Computed properties of Bi2SO6 (Ccce)

Bi2SO6 was modelled from Bi2SeO6 (Ccce; itself a constructed crystal) by replacing Se by S.

How was it computed?
Structure relaxed by r2SCAN in our DFT code. Also run on that structure: G0W0@HSE06 (VASP). Relaxed separately: PBEsol (our DFT code).

Computing times, on virtual CPUs of a shared AMD EPYC server
Method | k-points | One run
r2SCAN (our DFT code) | 4×4×4 | 52 s on 1 CPU
PBEsol (our DFT code) | 4×4×4 | 36 s on 1 CPU
r2SCAN+D4 (our DFT code) | 4×4×4 | 55 s on 1 CPU
HSE06 (VASP) | 2×2×2 | not given
DD-RSH-CAM+SOC (our DFT code) | 2×2×2 | 4.3 min on 2 CPUs
G0W0@HSE06 (VASP) | 2×2×2 | not given
evGW@r2SCAN (VASP) | 2×2×2 | not given
One run is the wall time to compute the 18-atom cell from scratch, at fixed geometry with those k-points, plus any analysis of its bands, orbitals and charges, which differs between methods. One run of DD-RSH-CAM+SOC (our DFT code) leaves out the run for its permittivity.

The G0W0@HSE06 gap is rough, as its basis and k-mesh aren't fully converged. Spin-orbit coupling is left out of the properties listed below, though the crystal holds Bi. The formation energy's elemental references include the S8 molecule.

Where are the atoms?
The crystal is orthorhombic, Ccce (No. 68, origin choice 1), with a = 5.750 Å, b = 14.436 Å, c = 5.771 Å. Its sites are O 8h (1/4, 1/4, 0.237), 16i (0.356, 0.0632, 0.357); S 4a (0, 0, 0); Bi 8f (0, 0.3325, 0).

What is known of its stability?
At 0 K, r2SCAN finds it unstable, with imaginary vibration at the zone centre (down to 37i cm⁻¹), though PBEsol finds no imaginary vibration at the zone centre.

What does the calculation predict?
Band gap (eV): r2SCAN gives 2.95, G0W0@HSE06 gives 4.11, PBEsol gives 2.50
Formation energy (eV/atom): r2SCAN gives −1.442, PBEsol gives −1.424
Volume per atom (Å³): r2SCAN gives 13.31, PBEsol gives 13.21
Mean static permittivity: r2SCAN gives 65.8, PBEsol gives 44.2
Bulk modulus (GPa): PBEsol gives 115
Harmonic-mean electron mass (m_e): PBEsol gives 0.579

In r2SCAN the valence edge is mainly O p; the conduction edge is mainly Bi p. evGW@r2SCAN tends to overestimate gaps. The self-consistent evGW@r2SCAN in the program VASP gives a band gap of 4.03 eV.